Relaxed structures: Na3Ag2AuF6

In Na3Ag2AuF6, every Na atom was replaced by Li or K. Each began in the structure of Na3Ag2AuF6, and the atoms and the lattice relaxed within its symmetry.

Na3Ag2AuF6 (C2/m), relaxed in LDA (VASP):
{"group": "C2/m", "cell": {"a": 5.398, "b": 9.331, "c": 6.741, "beta": 105.4}, "sites": [["Ag", "4h", 0, 0.1658, 0.5], ["Au", "2d", 0, 0.5, 0.5], ["F", "4i", 0.0997, 0.5, 0.8046], ["F", "8j", 0.1064, 0.1654, 0.8127], ["Na", "2a", 0, 0, 0], ["Na", "4g", 0, 0.3311, 0]]}

Na3Ag2AuF6 (C2/m), relaxed in r2SCAN+D3(BJ)-ATM (our DFT code):
{"group": "C2/m", "cell": {"a": 5.563, "b": 9.614, "c": 6.815, "beta": 105.44}, "sites": [["Ag", "4h", 0, 0.1653, 0.5], ["Au", "2d", 0, 0.5, 0.5], ["F", "4i", 0.0998, 0.5, 0.8033], ["F", "8j", 0.1087, 0.165, 0.8153], ["Na", "2a", 0, 0, 0], ["Na", "4g", 0, 0.3306, 0]]}

Na3Ag2AuF6 (C2/m), relaxed in HISS+SOC (our DFT code):
{"group": "C2/m", "cell": {"a": 5.787, "b": 10.016, "c": 6.799, "beta": 106.34}, "sites": [["Ag", "4h", 0, 0.164, 0.5], ["Au", "2d", 0, 0.5, 0.5], ["F", "4i", 0.0969, 0.5, 0.8015], ["F", "8j", 0.1092, 0.1642, 0.8173], ["Na", "2a", 0, 0, 0], ["Na", "4g", 0, 0.3289, 0]]}

Na3Ag2AuF6 (C2/m), relaxed in HSE06 (VASP):
{"group": "C2/m", "cell": {"a": 5.819, "b": 10.083, "c": 6.818, "beta": 106.41}, "sites": [["Ag", "4h", 0, 0.1637, 0.5], ["Au", "2d", 0, 0.5, 0.5], ["F", "4i", 0.0976, 0.5, 0.8039], ["F", "8j", 0.1089, 0.1643, 0.8175], ["Na", "2a", 0, 0, 0], ["Na", "4g", 0, 0.3291, 0]]}

Li3Ag2AuF6 (C2/m), relaxed in PBEsol (our DFT code):
{"group": "C2/m", "cell": {"a": 5.119, "b": 8.876, "c": 6.453, "beta": 105.22}, "sites": [["Ag", "4h", 0, 0.1662, 0.5], ["Au", "2d", 0, 0.5, 0.5], ["F", "4i", 0.1042, 0.5, 0.8201], ["F", "8j", 0.1158, 0.1642, 0.8349], ["Li", "2a", 0, 0, 0], ["Li", "4g", 0, 0.3245, 0]]}

Li3Ag2AuF6 (C2/m), relaxed in r2SCAN+D3(BJ)-ATM (our DFT code):
{"group": "C2/m", "cell": {"a": 5.105, "b": 8.85, "c": 6.444, "beta": 104.79}, "sites": [["Ag", "4h", 0, 0.1662, 0.5], ["Au", "2d", 0, 0.5, 0.5], ["F", "4i", 0.1056, 0.5, 0.8205], ["F", "8j", 0.1177, 0.164, 0.8361], ["Li", "2a", 0, 0, 0], ["Li", "4g", 0, 0.3246, 0]]}

Li3Ag2AuF6 (C2/m), relaxed in HISS+SOC (our DFT code):
{"group": "C2/m", "cell": {"a": 5.224, "b": 9.093, "c": 6.465, "beta": 105.52}, "sites": [["Ag", "4h", 0, 0.1659, 0.5], ["Au", "2d", 0, 0.5, 0.5], ["F", "4i", 0.104, 0.5, 0.8149], ["F", "8j", 0.1179, 0.1636, 0.8363], ["Li", "2a", 0, 0, 0], ["Li", "4g", 0, 0.3206, 0]]}

Li3Ag2AuF6 (C2/m), relaxed in HSE06 (VASP):
{"group": "C2/m", "cell": {"a": 5.232, "b": 9.099, "c": 6.479, "beta": 105.29}, "sites": [["Ag", "4h", 0, 0.166, 0.5], ["Au", "2d", 0, 0.5, 0.5], ["F", "4i", 0.1052, 0.5, 0.8178], ["F", "8j", 0.1178, 0.1639, 0.836], ["Li", "2a", 0, 0, 0], ["Li", "4g", 0, 0.3218, 0]]}

K3Ag2AuF6 (C2/m), relaxed in PBEsol (our DFT code) (doubtful: two programs disagree under PBEsol):
{"group": "C2/m", "cell": {"a": 6.52, "b": 11.527, "c": 7.102, "beta": 107.83}, "sites": [["Ag", "4h", 0, 0.1351, 0.5], ["Au", "2d", 0, 0.5, 0.5], ["F", "4i", 0.0881, 0.5, 0.7914], ["F", "8j", 0.1017, 0.1579, 0.7997], ["K", "2a", 0, 0, 0], ["K", "4g", 0, 0.3271, 0]]}

K3Ag2AuF6 (C2/m), relaxed in r2SCAN+D3(BJ)-ATM (our DFT code):
{"group": "C2/m", "cell": {"a": 6.375, "b": 11.126, "c": 7.242, "beta": 107.07}, "sites": [["Ag", "4h", 0, 0.1554, 0.5], ["Au", "2d", 0, 0.5, 0.5], ["F", "4i", 0.0909, 0.5, 0.7859], ["F", "8j", 0.0991, 0.1634, 0.796], ["K", "2a", 0, 0, 0], ["K", "4g", 0, 0.3304, 0]]}

K3Ag2AuF6 (C2/m), relaxed in HISS+SOC (our DFT code):
{"group": "C2/m", "cell": {"a": 6.752, "b": 11.712, "c": 7.166, "beta": 108.32}, "sites": [["Ag", "4h", 0, 0.163, 0.5], ["Au", "2d", 0, 0.5, 0.5], ["F", "4i", 0.0928, 0.5, 0.7887], ["F", "8j", 0.1024, 0.1645, 0.8021], ["K", "2a", 0, 0, 0], ["K", "4g", 0, 0.3297, 0]]}

K3Ag2AuF6 (C2/m), relaxed in HSE06 (VASP):
{"group": "C2/m", "cell": {"a": 6.804, "b": 11.792, "c": 7.186, "beta": 108.54}, "sites": [["Ag", "4h", 0, 0.1636, 0.5], ["Au", "2d", 0, 0.5, 0.5], ["F", "4i", 0.0933, 0.5, 0.7909], ["F", "8j", 0.102, 0.1648, 0.8022], ["K", "2a", 0, 0, 0], ["K", "4g", 0, 0.33, 0]]}
